Relaxed structures from a DFT study of an O vacancy holding one H in amorphous Ga-Zn oxide (Ga:Zn = 1:1)

They can include metastable forms and reference structures, such as a clean host or a free molecule. Learned potentials proposed many of the starting structures, and made any amorphous part.

A periodic cell (Ga36HO89Zn36, charge +1), relaxed in r2SCAN:
162
Lattice="12.6629 0 0 0 12.6629 0 0 0 12.6629" pbc="T T T"
Zn 4.13 6.533 0.025
Ga 1.307 5.176 0.106
O 12.017 12.033 0.094
O 0.988 6.987 0.248
O 6.526 1.56 0.375
Ga 0.579 10.671 0.372
Zn 7.633 12.483 0.398
Zn 2.339 0.494 0.47
O 9.237 0.895 0.485
O 3.515 2.019 0.54
Ga 3.633 9.957 0.463
O 2.314 11.211 0.561
Ga 10.86 0.427 1.155
O 7.935 3.795 1.245
Ga 12.328 7.871 1.156
O 11.87 1.978 1.264
O 0.429 4.185 1.443
O 8.844 6.373 1.376
Ga 6.966 6.322 1.502
Ga 7.702 9.499 1.536
Ga 9.523 4.591 1.56
O 0.383 9.482 1.749
O 7.073 11.201 1.709
O 4.189 6.501 2.033
O 6.557 8.121 2.028
O 1.402 0.641 2.196
Zn 6.833 2.559 2.178
O 3.763 9.347 2.154
Ga 3.792 2.263 2.347
Ga 0.651 2.389 2.446
O 5.128 3.47 2.42
O 11.603 6.935 2.503
O 9.301 9.202 2.496
O 10.467 12.187 2.702
Ga 4.878 8.046 2.796
O 4.284 0.521 2.887
O 10.548 4.251 2.984
Zn 12.28 5.192 3.039
Zn 9.784 7.323 2.976
Zn 1.89 9.35 2.985
O 2.339 3.063 3.095
Ga 4.645 5.077 3.147
Zn 6.047 12.231 3.084
O 6.475 5.62 3.158
Ga 2.586 12.639 3.438
O 7.287 1.159 3.5
Ga 10.121 10.522 3.475
Zn 9.068 0.403 3.797
O 2.51 10.88 3.996
O 12.575 2.542 4.176
O 8.946 6.412 4.406
O 1.378 8.114 4.383
Zn 10.224 3.225 4.566
Ga 7.597 5.25 4.606
O 4.822 8.284 4.614
O 11.459 9.988 4.612
O 5.961 11.018 4.567
O 3.73 5.292 4.703
O 8.906 11.283 4.675
O 8.136 3.511 4.769
Zn 1.599 3.486 4.868
O 0.598 5.276 4.851
Zn 4.255 10.256 4.852
O 2.248 0.654 5.118
Zn 2.278 6.529 5.087
Zn 12.349 1.038 5.245
O 10.241 1.297 5.205
Ga 6.974 2.117 5.151
Ga 12.468 8.537 5.175
O 5.258 2.603 5.35
O 11.183 7.266 5.526
Ga 7.461 10.565 5.539
O 7.709 8.709 5.74
Ga 6.109 7.73 5.838
Zn 1.789 11.472 5.788
Zn 3.816 1.428 5.922
Zn 9.281 7.587 5.868
O 6.6 5.955 6.022
Ga 11.931 5.663 6.105
Zn 4.431 4.234 6.181
O 10.816 4.208 6.204
O 0.074 12.186 6.325
O 7.611 0.924 6.445
O 2.672 3.146 6.436
Zn 11.362 10.779 6.425
O 3.254 10.449 6.553
Ga 9.437 0.698 6.773
O 2.479 7.052 6.991
O 12.587 9.221 6.97
O 4.606 0.175 7.149
O 7.169 11.018 7.294
O 5.368 8.231 7.45
Zn 3.361 8.687 7.377
O 10.021 11.734 7.401
Ga 9.953 3.792 7.72
H 9.307 7.015 7.719
Ga 6.357 12.652 7.682
O 8.195 3.956 7.912
Zn 6.778 5.17 7.852
O 12.202 6.17 7.856
O 5.067 4.275 7.968
Zn 0.603 0.159 8.093
O 0.337 2.131 8.069
Ga 1.901 3.06 8.078
Ga 3.743 11.379 8.133
O 9.844 1.9 8.181
Ga 12.479 7.955 8.299
Zn 6.577 9.579 8.518
Ga 2.313 6.358 8.654
O 2.36 12.426 8.79
O 1.673 4.661 8.939
O 6.522 1.28 9.041
Zn 5.139 2.646 8.962
Zn 5.267 6.952 8.976
Zn 8.001 2.436 9.121
O 3.155 9.699 9.07
O 5.386 11.286 9.097
Ga 9.39 7.604 9.222
Zn 10.362 11.526 9.207
Zn 11.503 2.087 9.312
O 3.145 2.518 9.385
O 10.776 4.189 9.387
O 11.076 8.463 9.424
O 11.976 12.558 9.523
Zn 12.55 5.082 9.597
O 6.888 6.088 9.639
O 1.06 7.41 9.584
O 8.177 8.905 9.555
O 3.716 6.277 9.809
O 5.687 8.558 10.106
Ga 2.817 0.874 10.155
Zn 3.425 4.4 10.474
Ga 4.127 9.302 10.527
O 8.214 3.51 10.838
Ga 9.677 4.662 10.824
O 9.412 6.485 10.751
Ga 5.627 11.909 10.803
O 5.193 3.447 10.937
O 10.189 10.736 10.871
O 4.448 0.643 11.028
Zn 6.573 4.776 11.036
Ga 11.385 9.373 11.045
Zn 8.33 10.211 11.027
Zn 6.997 7.616 11.118
Ga 12.402 0.365 11.236
O 11.47 1.96 11.24
Zn 1.504 8.052 11.338
O 7.362 11.836 11.252
O 1.507 0.801 11.41
O 0.228 4.451 11.437
O 0.481 9.767 11.411
O 4.708 10.598 11.79
O 3.352 8.388 12.025
Ga 5.007 2.065 12.147
O 3.035 5.024 12.276
O 8.019 8.841 12.448
Zn 8.34 2.452 12.482
Ga 11.909 3.268 12.534
O 10.34 4.313 12.549
O 6.199 6.215 12.467
Zn 9.428 7.432 12.504
O 11.07 8.341 12.538

A periodic cell (Ga36HO89Zn36, charge +1), relaxed in HSE06:
162
Lattice="12.6629 0 0 0 12.6629 0 0 0 12.6629" pbc="T T T"
Zn 4.127 6.529 0.035
Ga 1.301 5.176 0.105
O 12.024 12.033 0.091
O 0.979 6.982 0.245
O 6.53 1.56 0.368
Ga 0.574 10.665 0.366
Zn 7.634 12.481 0.386
Zn 2.356 0.485 0.462
O 9.252 0.871 0.457
O 3.534 2.011 0.528
Ga 3.619 9.947 0.457
O 2.306 11.199 0.551
Ga 10.863 0.421 1.152
Ga 12.326 7.87 1.151
O 11.875 1.967 1.266
O 7.96 3.763 1.255
O 0.427 4.175 1.434
O 8.835 6.361 1.378
Ga 6.961 6.343 1.504
Ga 7.707 9.501 1.538
Ga 9.524 4.588 1.563
O 0.383 9.476 1.739
O 7.082 11.201 1.707
O 4.205 6.505 2.038
O 6.557 8.132 2.033
O 3.755 9.333 2.141
O 1.423 0.641 2.187
Zn 6.819 2.559 2.171
Ga 3.789 2.265 2.331
Ga 0.656 2.375 2.445
O 5.119 3.472 2.43
O 11.602 6.926 2.488
O 9.301 9.207 2.498
O 10.464 12.185 2.699
Ga 4.878 8.054 2.796
O 4.289 0.525 2.866
O 10.543 4.249 2.988
Zn 12.278 5.185 3.034
Zn 9.787 7.321 2.968
Zn 1.88 9.352 2.992
O 2.34 3.061 3.078
Ga 4.647 5.08 3.148
O 6.477 5.614 3.147
Zn 6.054 12.233 3.084
Ga 2.602 12.64 3.427
O 7.292 1.168 3.506
Ga 10.12 10.524 3.475
Zn 9.067 0.395 3.805
O 2.522 10.884 3.985
O 12.596 2.525 4.17
O 8.937 6.424 4.4
O 1.359 8.118 4.391
Zn 10.184 3.255 4.582
Ga 7.59 5.266 4.6
O 4.84 8.296 4.608
O 11.453 9.988 4.613
O 5.966 11.03 4.577
O 3.732 5.3 4.699
O 8.904 11.277 4.673
O 8.12 3.528 4.779
Zn 1.602 3.471 4.859
O 0.592 5.27 4.856
Zn 4.261 10.261 4.858
O 2.279 0.651 5.101
Zn 2.262 6.524 5.097
Zn 12.307 1.032 5.235
O 10.23 1.309 5.209
Ga 6.977 2.12 5.151
Ga 12.454 8.539 5.186
O 5.267 2.6 5.354
O 11.178 7.263 5.529
Ga 7.461 10.573 5.546
Ga 6.109 7.742 5.845
O 7.705 8.721 5.759
Zn 1.806 11.491 5.772
Zn 3.829 1.425 5.925
Zn 9.27 7.582 5.872
O 6.613 5.975 6.019
Ga 11.928 5.665 6.103
Zn 4.423 4.224 6.175
O 10.809 4.216 6.214
O 0.086 12.194 6.322
O 7.618 0.933 6.444
O 2.668 3.14 6.437
Zn 11.373 10.79 6.423
O 3.257 10.457 6.555
Ga 9.436 0.708 6.78
O 2.475 7.061 6.995
O 12.562 9.213 6.978
O 4.614 0.174 7.156
O 7.172 11.031 7.298
Zn 3.359 8.696 7.382
O 10.033 11.752 7.403
O 5.364 8.232 7.451
Ga 9.963 3.799 7.734
H 9.304 6.992 7.739
Ga 6.361 12.66 7.683
Zn 6.788 5.164 7.843
O 12.201 6.17 7.849
O 8.211 3.963 7.925
O 5.077 4.28 7.957
Zn 0.607 0.166 8.096
O 0.347 2.133 8.084
Ga 1.905 3.062 8.079
Ga 3.746 11.381 8.133
O 9.851 1.906 8.183
Ga 12.462 7.948 8.302
Zn 6.572 9.578 8.515
Ga 2.296 6.357 8.648
O 2.37 12.436 8.784
O 1.664 4.662 8.925
O 6.529 1.294 9.025
Zn 5.138 2.656 8.962
Zn 5.257 6.952 8.985
Zn 8.014 2.439 9.126
O 3.151 9.708 9.073
O 5.383 11.281 9.097
Ga 9.377 7.591 9.236
Zn 10.376 11.55 9.214
Zn 11.509 2.085 9.319
O 3.144 2.524 9.386
O 10.778 4.192 9.397
O 11.065 8.439 9.436
O 11.985 12.572 9.536
Zn 12.552 5.084 9.601
O 6.876 6.087 9.633
O 1.049 7.408 9.577
O 8.164 8.89 9.562
O 3.699 6.274 9.793
Ga 2.826 0.879 10.149
O 5.673 8.559 10.11
Zn 3.43 4.407 10.479
Ga 4.118 9.306 10.525
O 8.224 3.508 10.845
Ga 9.683 4.655 10.835
O 9.395 6.472 10.759
Ga 5.618 11.893 10.802
O 5.197 3.449 10.938
O 10.186 10.72 10.856
O 4.458 0.642 11.014
Zn 6.582 4.777 11.036
Ga 11.376 9.361 11.045
Zn 8.331 10.2 11.033
Zn 6.987 7.619 11.112
Ga 12.419 0.375 11.245
O 11.496 1.967 11.249
Zn 1.495 8.048 11.334
O 7.346 11.816 11.252
O 1.523 0.79 11.404
O 0.221 4.457 11.444
O 0.466 9.757 11.413
O 4.69 10.598 11.789
O 3.344 8.39 12.015
Ga 5.019 2.059 12.133
O 3.026 5.031 12.277
Zn 8.352 2.443 12.489
Ga 11.916 3.271 12.547
O 6.202 6.218 12.472
Zn 9.427 7.425 12.51
O 11.067 8.334 12.538
O 8.019 8.834 12.457
O 10.344 4.308 12.556

A periodic cell (Ga36HO89Zn36, net moment 1 μB), relaxed in r2SCAN:
162
Lattice="12.6629 0 0 0 12.6629 0 0 0 12.6629" pbc="T T T"
Ga 1.244 5.199 0.079
Zn 4.146 6.421 0.066
O 12.031 12.055 0.08
O 0.97 7.013 0.192
Ga 0.596 10.685 0.31
O 9.253 0.838 0.429
O 6.516 1.546 0.428
Ga 3.647 9.901 0.386
Zn 7.618 12.466 0.406
Zn 2.358 0.48 0.499
O 2.353 11.191 0.462
O 3.536 2.003 0.584
Ga 12.274 7.908 1.042
Ga 10.846 0.389 1.161
O 11.86 1.95 1.223
O 7.984 3.711 1.326
O 0.39 4.172 1.411
O 8.837 6.367 1.434
Ga 6.964 6.328 1.464
Ga 9.527 4.591 1.621
Ga 7.697 9.524 1.573
O 0.371 9.493 1.683
O 7.066 11.232 1.761
O 6.53 8.122 2.008
O 4.102 6.49 2.081
O 3.758 9.349 2.103
O 1.37 0.578 2.202
Zn 6.826 2.534 2.235
Ga 3.767 2.244 2.392
O 11.567 6.936 2.387
Ga 0.596 2.333 2.452
O 5.116 3.425 2.536
O 9.277 9.204 2.586
O 10.438 12.208 2.746
Ga 4.854 8.039 2.771
O 4.242 0.498 2.936
Zn 1.892 9.332 2.9
Zn 12.259 5.212 2.986
Zn 9.784 7.314 3.03
O 2.272 3.004 3.102
O 10.542 4.245 3.066
O 6.471 5.63 3.142
Zn 6.011 12.232 3.104
Ga 4.657 5.082 3.155
Ga 10.127 10.527 3.52
Ga 2.544 12.59 3.462
O 7.282 1.124 3.563
Zn 9.067 0.394 3.899
O 2.472 10.825 4.014
O 12.507 2.468 4.192
O 1.402 8.05 4.258
O 8.939 6.419 4.472
O 5.9 10.957 4.538
Ga 7.6 5.236 4.569
O 4.774 8.227 4.6
O 11.544 10.031 4.573
Zn 10.208 3.239 4.713
O 3.703 5.23 4.699
O 8.125 3.484 4.756
O 0.602 5.246 4.798
O 8.908 11.252 4.756
Zn 1.535 3.442 4.867
Zn 4.202 10.188 4.877
Zn 2.288 6.505 5.032
O 2.205 0.595 5.141
Ga 12.516 8.524 5.067
Ga 6.987 2.087 5.212
Zn 12.309 1.018 5.345
O 10.225 1.196 5.412
O 5.258 2.517 5.446
O 11.219 7.27 5.393
Ga 7.398 10.495 5.489
O 7.63 8.643 5.71
Ga 6.061 7.625 5.815
Zn 1.761 11.42 5.826
Zn 3.774 1.361 5.955
Ga 11.949 5.682 6.036
O 6.54 5.84 5.984
Zn 9.304 7.58 5.966
Zn 4.346 4.155 6.159
O 10.817 4.257 6.293
O 2.585 3.064 6.443
O 0.062 12.167 6.418
O 7.596 0.831 6.468
Zn 11.478 10.691 6.453
O 3.212 10.378 6.599
O 0.103 9.178 6.847
Ga 9.369 0.448 6.892
O 2.41 6.997 6.963
O 4.551 0.085 7.158
O 7.121 10.977 7.245
O 5.31 8.109 7.427
Zn 3.325 8.602 7.396
H 9.284 6.33 7.475
O 9.993 11.331 7.574
Zn 6.767 4.82 7.705
Ga 9.738 4.768 7.706
Ga 6.304 12.618 7.692
O 8.289 3.675 7.761
O 12.079 6.231 7.811
O 4.96 4.218 7.947
O 0.231 2.056 8.111
Ga 1.794 3.01 8.085
Zn 0.565 0.097 8.211
Ga 12.474 7.995 8.235
Ga 9.624 9.47 8.17
Ga 3.717 11.293 8.187
Zn 6.42 9.545 8.434
O 9.711 1.185 8.615
Ga 2.232 6.289 8.622
O 1.494 4.634 8.844
Zn 5.239 6.741 8.914
O 2.364 12.361 8.865
O 6.478 1.276 9.013
Zn 5.106 2.619 8.983
Zn 8.091 2.318 9.143
O 3.295 9.561 9.132
O 5.396 11.253 9.098
Zn 11.308 2.343 9.2
O 11.14 8.882 9.179
O 8.227 9.15 9.29
O 3.072 2.515 9.391
O 10.614 4.303 9.372
O 6.848 5.786 9.427
Zn 10.213 12.146 9.504
Zn 12.441 5.183 9.598
O 0.976 7.359 9.562
O 12.127 12.265 9.669
O 3.642 6.198 9.764
O 5.9 8.323 10.049
Zn 7.691 7.408 10.136
Ga 2.806 0.866 10.186
Zn 3.405 4.345 10.501
Ga 4.347 9.075 10.538
O 8.175 3.437 10.849
O 10.053 10.816 10.835
Ga 5.604 11.876 10.811
O 5.163 3.4 10.934
Ga 9.561 4.688 10.916
Ga 11.355 9.547 10.944
O 9.121 6.432 10.98
O 4.422 0.597 11.075
O 11.465 2.002 11.134
Zn 6.557 4.772 11.097
Zn 8.24 10.206 11.082
Ga 12.438 0.441 11.232
O 7.34 11.898 11.234
Zn 1.516 8.082 11.277
O 0.143 4.501 11.411
O 0.482 9.781 11.361
O 1.522 0.912 11.467
O 4.824 10.458 11.761
O 3.389 8.299 11.99
Ga 5.014 2.04 12.171
O 2.969 4.98 12.273
O 11.063 8.386 12.383
Zn 8.348 2.432 12.52
Ga 11.88 3.266 12.505
O 8.084 8.975 12.528
O 10.298 4.253 12.593
O 6.076 5.957 12.582
Zn 9.375 7.522 12.552

A periodic cell (Ga36HO89Zn36, net moment 1 μB), relaxed in HSE06:
162
Lattice="12.6629 0 0 0 12.6629 0 0 0 12.6629" pbc="T T T"
Ga 1.242 5.201 0.074
Zn 4.148 6.416 0.079
O 12.035 12.053 0.082
O 0.964 7.011 0.179
Ga 0.591 10.679 0.308
O 9.265 0.819 0.41
O 6.521 1.547 0.425
Ga 3.635 9.89 0.381
Zn 7.618 12.466 0.407
Zn 2.374 0.467 0.494
O 2.347 11.177 0.457
O 3.553 1.991 0.575
Ga 12.274 7.902 1.032
Ga 10.849 0.386 1.162
O 11.87 1.94 1.227
O 8.011 3.684 1.339
O 0.391 4.167 1.398
O 8.83 6.356 1.432
Ga 6.96 6.336 1.47
Ga 9.531 4.59 1.623
Ga 7.701 9.523 1.58
O 0.372 9.483 1.672
O 7.075 11.227 1.765
O 6.532 8.124 2.013
O 4.112 6.492 2.089
O 3.752 9.332 2.09
O 1.389 0.57 2.197
Zn 6.815 2.539 2.233
Ga 3.767 2.241 2.379
O 11.565 6.923 2.366
Ga 0.603 2.309 2.456
O 5.106 3.428 2.534
O 9.277 9.205 2.592
O 10.432 12.205 2.742
Ga 4.857 8.043 2.771
O 4.247 0.497 2.914
Zn 1.887 9.327 2.903
Zn 12.259 5.203 2.98
Zn 9.788 7.31 3.02
O 2.273 2.997 3.084
O 10.539 4.242 3.069
O 6.467 5.621 3.136
Zn 6.02 12.229 3.109
Ga 4.654 5.082 3.158
Ga 10.126 10.527 3.518
Ga 2.561 12.585 3.453
O 7.289 1.131 3.567
Zn 9.068 0.384 3.91
O 2.485 10.823 4.004
O 12.532 2.449 4.189
O 1.387 8.05 4.261
O 8.929 6.42 4.46
Ga 7.587 5.248 4.569
O 4.79 8.239 4.595
O 11.541 10.03 4.567
O 5.907 10.972 4.557
Zn 10.164 3.273 4.727
O 3.701 5.231 4.697
O 8.104 3.498 4.768
O 0.596 5.241 4.804
O 8.908 11.245 4.755
Zn 1.539 3.433 4.856
Zn 4.21 10.193 4.883
Zn 2.273 6.5 5.041
O 2.233 0.584 5.127
Ga 12.504 8.523 5.068
Ga 6.986 2.083 5.21
Zn 12.274 1.021 5.353
O 10.214 1.201 5.423
O 5.26 2.506 5.429
O 11.213 7.267 5.38
Ga 7.402 10.501 5.501
O 7.626 8.654 5.731
Ga 6.061 7.64 5.822
Zn 1.77 11.43 5.81
Zn 3.784 1.352 5.957
Ga 11.941 5.687 6.031
O 6.544 5.862 5.983
Zn 9.294 7.566 5.962
Zn 4.341 4.133 6.15
O 10.812 4.268 6.297
O 2.581 3.05 6.442
Zn 11.483 10.7 6.443
O 0.072 12.171 6.417
O 7.6 0.839 6.472
O 3.216 10.392 6.602
O 0.081 9.17 6.846
Ga 9.366 0.46 6.907
O 2.404 7.012 6.965
O 4.558 0.091 7.174
O 7.127 10.992 7.253
O 5.303 8.118 7.429
Zn 3.321 8.616 7.4
H 9.284 6.335 7.496
O 9.998 11.342 7.574
Zn 6.772 4.832 7.7
Ga 9.752 4.773 7.722
Ga 6.308 12.625 7.696
O 8.299 3.696 7.78
O 12.053 6.24 7.801
O 4.98 4.198 7.927
O 0.237 2.051 8.121
Ga 1.791 3.009 8.081
Zn 0.568 0.096 8.216
Ga 12.458 7.992 8.23
Ga 9.628 9.502 8.205
Ga 3.716 11.301 8.19
Zn 6.417 9.55 8.433
O 9.716 1.193 8.62
Ga 2.215 6.281 8.606
O 1.455 4.64 8.79
Zn 5.226 6.754 8.926
O 2.373 12.377 8.863
O 6.488 1.281 9.008
Zn 5.106 2.62 8.988
Zn 8.097 2.327 9.145
O 3.291 9.573 9.134
O 5.39 11.247 9.102
Zn 11.32 2.342 9.216
O 11.138 8.878 9.185
O 8.219 9.148 9.29
O 3.061 2.531 9.399
O 10.619 4.307 9.383
O 6.83 5.792 9.426
O 0.965 7.352 9.549
Zn 10.23 12.155 9.507
Zn 12.44 5.194 9.602
O 3.623 6.173 9.736
O 12.133 12.284 9.683
Zn 7.694 7.401 10.111
O 5.889 8.328 10.052
Ga 2.81 0.878 10.184
Zn 3.421 4.345 10.514
Ga 4.345 9.091 10.535
O 10.048 10.797 10.806
Ga 5.596 11.87 10.81
O 5.172 3.398 10.939
O 8.187 3.438 10.86
Ga 9.57 4.682 10.926
Ga 11.35 9.537 10.948
O 9.107 6.418 10.984
O 4.43 0.603 11.059
O 11.489 2.009 11.149
Zn 6.568 4.773 11.1
Zn 8.236 10.203 11.091
Ga 12.45 0.448 11.246
O 7.323 11.883 11.246
Zn 1.511 8.081 11.265
O 0.146 4.504 11.412
O 0.469 9.774 11.365
O 1.535 0.901 11.467
O 4.808 10.465 11.763
O 3.386 8.304 11.975
Ga 5.026 2.033 12.165
O 2.966 4.987 12.275
O 11.06 8.376 12.379
Zn 8.359 2.423 12.528
Ga 11.893 3.272 12.52
Zn 9.368 7.515 12.547
O 8.091 8.977 12.541
O 10.308 4.253 12.6
O 6.079 5.95 12.594

A periodic cell (Ga36HO89Zn36, charge -1), relaxed in r2SCAN:
162
Lattice="12.6629 0 0 0 12.6629 0 0 0 12.6629" pbc="T T T"
Ga 1.252 5.2 0.068
Zn 4.157 6.422 0.064
O 12.044 12.064 0.095
O 0.989 7.015 0.192
Ga 0.587 10.677 0.307
O 6.513 1.544 0.432
Ga 3.643 9.908 0.374
Zn 7.627 12.457 0.406
Zn 2.346 0.482 0.494
O 9.249 0.843 0.465
O 2.344 11.191 0.46
O 3.524 2.012 0.566
Ga 12.274 7.893 1.031
Ga 10.852 0.388 1.173
O 11.854 1.957 1.24
O 7.998 3.716 1.328
O 0.402 4.169 1.405
Ga 6.969 6.342 1.486
O 8.84 6.377 1.483
Ga 9.537 4.604 1.633
Ga 7.719 9.522 1.591
O 0.362 9.482 1.678
O 7.086 11.233 1.776
O 6.523 8.136 2.015
O 4.117 6.49 2.078
O 3.75 9.357 2.09
O 1.372 0.583 2.2
Zn 6.83 2.552 2.238
O 11.558 6.896 2.349
Ga 3.766 2.262 2.373
Ga 0.599 2.333 2.455
O 5.117 3.446 2.504
O 9.306 9.185 2.589
Ga 4.841 8.052 2.77
O 10.455 12.207 2.759
O 4.237 0.515 2.902
Zn 1.888 9.335 2.889
Zn 12.276 5.205 3.001
O 2.276 3.008 3.102
O 10.54 4.261 3.09
Zn 9.825 7.295 3.116
Zn 6.009 12.261 3.084
Ga 4.675 5.092 3.165
O 6.489 5.644 3.168
Ga 10.126 10.522 3.533
Ga 2.551 12.603 3.46
O 7.283 1.151 3.562
Zn 9.059 0.394 3.887
O 2.448 10.836 4
O 12.522 2.452 4.194
O 1.426 8.061 4.255
O 5.835 11.025 4.53
Ga 7.609 5.288 4.622
O 8.952 6.471 4.593
O 4.686 8.222 4.595
O 11.546 10.036 4.586
Zn 10.184 3.254 4.732
O 3.709 5.226 4.698
O 8.862 11.256 4.71
O 8.115 3.522 4.768
O 0.621 5.224 4.8
Zn 1.538 3.423 4.878
Zn 4.173 10.193 4.864
Zn 2.295 6.506 5.026
O 2.23 0.593 5.145
Ga 12.54 8.533 5.074
Ga 6.997 2.107 5.221
Zn 12.253 0.998 5.325
O 11.275 7.243 5.295
O 10.198 1.226 5.395
O 5.259 2.527 5.424
Ga 7.343 10.505 5.444
O 7.51 8.668 5.523
Ga 6.012 7.64 5.794
Zn 1.739 11.422 5.817
Zn 3.788 1.369 5.957
Ga 11.942 5.683 6.023
O 6.486 5.847 6.004
Zn 9.327 7.752 6.019
Zn 4.362 4.163 6.164
O 10.83 4.243 6.309
O 0.044 12.161 6.402
O 7.593 0.843 6.469
O 2.596 3.064 6.452
Zn 11.434 10.668 6.487
O 3.202 10.395 6.596
Ga 9.375 0.452 6.896
O 0.118 9.184 6.854
O 2.44 6.993 6.956
O 4.549 0.113 7.187
O 7.079 10.969 7.209
O 5.308 8.127 7.43
Zn 3.322 8.616 7.394
O 9.966 11.392 7.519
H 9.265 6.251 7.599
Ga 9.722 4.736 7.718
Zn 6.777 4.818 7.723
Ga 6.311 12.615 7.683
O 8.271 3.632 7.761
O 12.114 6.236 7.795
O 4.974 4.186 7.952
Ga 9.601 9.172 8.024
O 0.239 2.059 8.131
Ga 1.803 3.007 8.092
Zn 0.563 0.1 8.187
Ga 12.479 8.001 8.243
Ga 3.719 11.302 8.185
Zn 6.461 9.551 8.44
O 9.714 1.186 8.629
Ga 2.239 6.291 8.615
O 1.509 4.633 8.853
Zn 5.249 6.763 8.909
O 2.358 12.362 8.861
O 6.485 1.245 9.037
Zn 5.12 2.594 8.989
O 3.286 9.572 9.13
O 5.395 11.242 9.101
Zn 8.105 2.287 9.157
Zn 11.294 2.304 9.211
O 11.139 8.858 9.193
O 8.264 9.147 9.309
O 3.079 2.511 9.4
O 10.621 4.278 9.388
O 6.845 5.794 9.437
Zn 10.224 12.022 9.412
Zn 12.438 5.159 9.576
O 1 7.368 9.556
O 12.125 12.272 9.645
O 3.656 6.193 9.749
O 5.905 8.333 10.05
Zn 7.706 7.417 10.135
Ga 2.799 0.861 10.187
Zn 3.424 4.348 10.488
Ga 4.354 9.094 10.527
Ga 5.619 11.886 10.802
O 5.178 3.401 10.936
O 8.181 3.43 10.859
Ga 9.572 4.679 10.925
Ga 11.344 9.527 10.935
O 10.095 10.849 10.901
O 9.091 6.411 11.025
O 4.421 0.596 11.075
Zn 6.574 4.777 11.107
Zn 8.285 10.203 11.066
Ga 12.418 0.421 11.222
O 11.468 1.997 11.154
O 7.347 11.883 11.245
Zn 1.523 8.087 11.272
O 0.145 4.502 11.407
O 0.476 9.774 11.363
O 1.509 0.896 11.46
O 4.819 10.475 11.756
O 3.399 8.305 11.98
Ga 5.016 2.04 12.169
O 2.979 4.985 12.261
O 11.067 8.355 12.37
Zn 8.353 2.429 12.528
Ga 11.889 3.264 12.512
O 8.097 8.986 12.541
O 10.31 4.258 12.607
O 6.088 5.956 12.6
Zn 9.37 7.518 12.584
